Relaxed surfaces of Pd3Au13 (C2/m)

Miller indices refer to the conventional cell with roughly a = 9.1 Å, b = 4.1 Å, c = 14.7 Å, beta = 97.1°. A slab's termination, or an adsorbate's site, needn't be the most stable one. Unless it was free, the lattice is the bulk crystal's, which may come from another functional.

A (311) slab (65 Au and 15 Pd atoms), relaxed in r2SCAN:
80
Lattice="7.6443 0 0 2.4457 15.0948 0 0 0 23.757" pbc="T T F"
Au 1.684 0.244 7.1
Au 6.616 1.191 7.095
Au 3.912 2.163 7.101
Au 1.203 3.109 7.136
Au 6.132 4.042 7.136
Au 8.362 5.924 7.149
Au 9.568 13.443 7.133
Au 6.829 14.396 7.114
Pd 3.421 4.975 7.238
Au 5.632 6.879 7.164
Au 2.927 7.801 7.157
Au 5.154 9.688 7.163
Au 2.424 10.643 7.173
Au 7.357 11.557 7.156
Pd 7.867 8.741 7.259
Pd 4.65 12.513 7.252
Au 3.301 0.596 9.518
Au 0.59 1.563 9.516
Au 5.533 2.511 9.523
Au 2.817 3.447 9.522
Pd 7.752 4.383 9.514
Au 5.044 5.323 9.526
Au 2.322 6.271 9.533
Au 7.262 7.197 9.537
Pd 4.55 8.142 9.533
Au 1.844 9.082 9.545
Au 6.766 10.023 9.548
Au 4.055 10.954 9.544
Pd 8.986 11.902 9.533
Au 6.271 12.83 9.533
Au 3.533 13.784 9.517
Au 8.471 14.723 9.515
Au 0 0 11.878
Au 4.928 0.973 11.87
Au 2.219 1.921 11.889
Au 7.142 2.87 11.869
Pd 4.426 3.793 11.867
Au 1.711 4.735 11.868
Au 6.644 5.673 11.871
Au 3.935 6.609 11.873
Pd 1.223 7.547 11.878
Au 6.155 8.486 11.884
Au 3.446 9.422 11.886
Au 8.379 10.36 11.889
Pd 5.664 11.301 11.89
Au 2.948 12.225 11.888
Au 7.871 13.174 11.868
Au 5.162 14.122 11.887
Au 1.619 0.372 14.242
Au 6.557 1.31 14.24
Au 3.819 2.265 14.224
Pd 1.104 3.193 14.224
Au 6.035 4.141 14.213
Au 3.324 5.071 14.209
Au 8.246 6.013 14.212
Pd 5.54 6.953 14.224
Au 2.828 7.898 14.22
Au 7.768 8.823 14.224
Au 5.046 9.771 14.231
Pd 2.338 10.712 14.243
Au 7.273 11.648 14.235
Au 4.557 12.584 14.234
Au 9.5 13.532 14.241
Au 6.789 14.498 14.239
Pd 5.44 2.582 16.505
Pd 2.223 6.354 16.498
Pd 6.669 10.12 16.519
Au 3.261 0.699 16.642
Au 0.522 1.652 16.624
Au 2.733 3.538 16.601
Au 7.666 4.452 16.584
Au 4.936 5.406 16.594
Au 7.163 7.294 16.6
Au 4.458 8.216 16.593
Au 1.728 9.171 16.608
Au 3.958 11.053 16.621
Au 8.887 11.986 16.621
Au 6.178 12.932 16.656
Au 3.474 13.904 16.662
Au 8.406 14.851 16.657

A (11-5) slab (65 Au and 15 Pd atoms), relaxed in r2SCAN:
80
Lattice="4.9569 0 0 0.0219 23.2886 0 0 0 23.7661" pbc="T T F"
Au 0.574 10.155 7.148
Au 3.056 11.638 7.12
Au 0.575 13.095 7.106
Au 3.06 14.576 7.12
Au 0.589 16.046 7.121
Au 0.592 18.943 7.15
Au 0.566 1.456 7.159
Au 3.026 2.907 7.17
Au 0.573 4.361 7.161
Au 0.576 7.247 7.162
Au 3.035 8.695 7.165
Pd 3.07 17.479 7.242
Au 3.044 20.404 7.157
Au 0.583 21.853 7.152
Pd 3.048 0.008 7.252
Pd 3.056 5.81 7.255
Au 1.349 0.016 9.536
Au 3.84 1.465 9.54
Pd 1.362 2.912 9.535
Au 3.846 4.36 9.54
Au 1.359 5.811 9.543
Au 3.848 7.261 9.545
Pd 1.365 8.709 9.535
Au 3.848 10.151 9.542
Au 1.355 11.596 9.541
Au 3.85 13.062 9.537
Au 1.367 14.538 9.523
Au 3.853 16.012 9.516
Au 1.384 17.494 9.518
Au 3.862 18.959 9.514
Pd 1.382 20.398 9.527
Au 3.864 21.853 9.537
Pd 4.61 0.02 11.888
Au 2.129 1.475 11.881
Au 4.608 2.919 11.877
Au 2.131 4.366 11.882
Pd 4.612 5.815 11.883
Au 2.137 7.264 11.884
Au 4.616 8.711 11.889
Au 2.138 10.155 11.885
Pd 4.614 11.61 11.878
Au 2.139 13.054 11.897
Au 4.604 14.51 11.899
Au 2.141 15.978 11.897
Au 4.623 17.459 11.883
Au 2.148 18.94 11.869
Au 4.643 20.408 11.868
Au 2.151 21.864 11.869
Au 2.912 0.034 14.225
Au 0.42 1.479 14.224
Pd 2.902 2.921 14.231
Au 0.42 4.368 14.222
Au 2.909 5.819 14.223
Au 0.421 7.27 14.226
Pd 2.906 8.718 14.231
Au 0.427 10.164 14.226
Au 2.919 11.614 14.23
Au 0.426 13.065 14.229
Pd 2.907 14.521 14.24
Au 2.906 17.425 14.248
Au 2.923 20.38 14.243
Au 0.439 21.857 14.229
Au 0.428 15.959 14.252
Au 0.436 18.907 14.251
Pd 1.211 5.819 16.511
Pd 1.219 11.622 16.514
Pd 1.219 17.44 16.524
Au 3.693 1.475 16.618
Au 1.232 2.935 16.601
Au 3.691 4.383 16.604
Au 3.694 7.269 16.605
Au 1.241 8.722 16.596
Au 3.701 10.174 16.607
Au 3.706 13.065 16.615
Au 1.246 14.514 16.609
Au 3.697 15.976 16.616
Au 3.701 18.873 16.645
Au 1.229 20.342 16.646
Au 1.233 23.281 16.646
Au 3.714 21.823 16.66

A (001) slab (26 Au and 6 Pd atoms), relaxed in r2SCAN:
32
Lattice="4.9569 0 0 -1.541 7.4874 0 0 0 28.9324" pbc="T T F"
Au -1.458 7.452 7.402
Au 1.018 6.343 8.142
Au 4.293 2.535 8.186
Au 3.504 5.102 8.898
Au 1.838 1.49 8.972
Au 1.031 4.074 9.827
Au 4.219 0.309 10.02
Pd 3.449 2.976 10.828
Pd 0.183 6.661 10.858
Au 0.975 1.834 11.73
Au 2.659 5.543 11.734
Au 0.188 4.426 12.639
Au 3.432 0.699 12.67
Au 2.664 3.311 13.555
Au -0.594 7.048 13.556
Pd 0.178 2.18 14.466
Pd 1.886 5.924 14.466
Au 2.649 1.049 15.378
Au -0.592 4.8 15.376
Au 1.88 3.661 16.262
Au -1.374 7.422 16.293
Au 4.338 2.526 17.203
Au 1.112 6.305 17.198
Pd 1.864 1.384 18.104
Pd 3.589 5.187 18.075
Au 1.093 4.052 18.912
Au 4.282 0.287 19.105
Au 3.474 2.87 19.961
Au 0.268 6.746 20.034
Au 1.019 1.826 20.746
Au 2.753 5.505 20.791
Au 0.273 4.396 21.53

A (010) slab (65 Au and 15 Pd atoms), relaxed in r2SCAN:
80
Lattice="9.0196 0 0 -1.4864 14.6524 0 0 0 22.5098" pbc="T T F"
Au 4.51 0 7.15
Au 7.228 0.927 7.146
Au 0.305 13.726 7.146
Au 0.937 1.864 7.162
Au 3.664 2.764 7.164
Pd 6.392 3.67 7.248
Au 0.095 4.595 7.158
Au 2.825 5.501 7.184
Au 5.55 6.414 7.163
Au 1.983 8.238 7.163
Au 4.708 9.152 7.184
Au 7.439 10.057 7.158
Pd 1.141 10.982 7.248
Au 3.87 11.889 7.164
Au 6.596 12.788 7.162
Pd -0.743 7.326 7.253
Au 0 0 9.188
Au 2.724 0.945 9.193
Au 5.467 1.858 9.204
Au 8.182 2.782 9.207
Pd 1.88 3.683 9.189
Au 4.607 4.594 9.209
Au 7.329 5.504 9.214
Au 1.041 6.415 9.208
Pd 3.767 7.326 9.193
Au 6.493 8.237 9.208
Au 0.204 9.148 9.214
Au 2.926 10.059 9.209
Pd 5.654 10.97 9.189
Au -0.649 11.87 9.207
Au 2.066 12.795 9.204
Au 4.809 13.707 9.193
Au 4.51 0 11.255
Au 7.239 0.933 11.255
Au 0.96 1.866 11.255
Au 3.663 2.782 11.255
Pd 6.391 3.677 11.255
Au 0.102 4.594 11.255
Au 2.821 5.506 11.255
Au 5.541 6.419 11.255
Pd -0.743 7.326 11.255
Au 1.992 8.234 11.255
Au 4.712 9.146 11.255
Au 7.431 10.058 11.255
Pd 1.142 10.976 11.255
Au 3.87 11.87 11.255
Au 6.574 12.786 11.255
Au 0.294 13.719 11.255
Au 0 0 13.322
Au 2.724 0.945 13.317
Au 5.467 1.858 13.306
Au 8.182 2.782 13.303
Pd 1.88 3.683 13.321
Au 4.607 4.594 13.301
Au 7.329 5.504 13.295
Au 1.041 6.415 13.301
Pd 3.767 7.326 13.316
Au 6.493 8.237 13.301
Au 0.204 9.148 13.295
Au 2.926 10.059 13.301
Pd 5.654 10.97 13.321
Au -0.649 11.87 13.303
Au 2.066 12.795 13.306
Au 4.809 13.707 13.317
Au 0.937 1.864 15.348
Au 3.664 2.764 15.346
Pd 6.392 3.67 15.262
Au 2.825 5.501 15.326
Au 5.55 6.414 15.347
Pd -0.743 7.326 15.256
Au 1.983 8.238 15.347
Au 4.708 9.152 15.326
Pd 1.141 10.982 15.262
Au 3.87 11.889 15.346
Au 6.596 12.788 15.348
Au 4.51 0 15.36
Au 7.228 0.927 15.364
Au 0.095 4.595 15.352
Au 7.439 10.057 15.352
Au 0.305 13.726 15.364
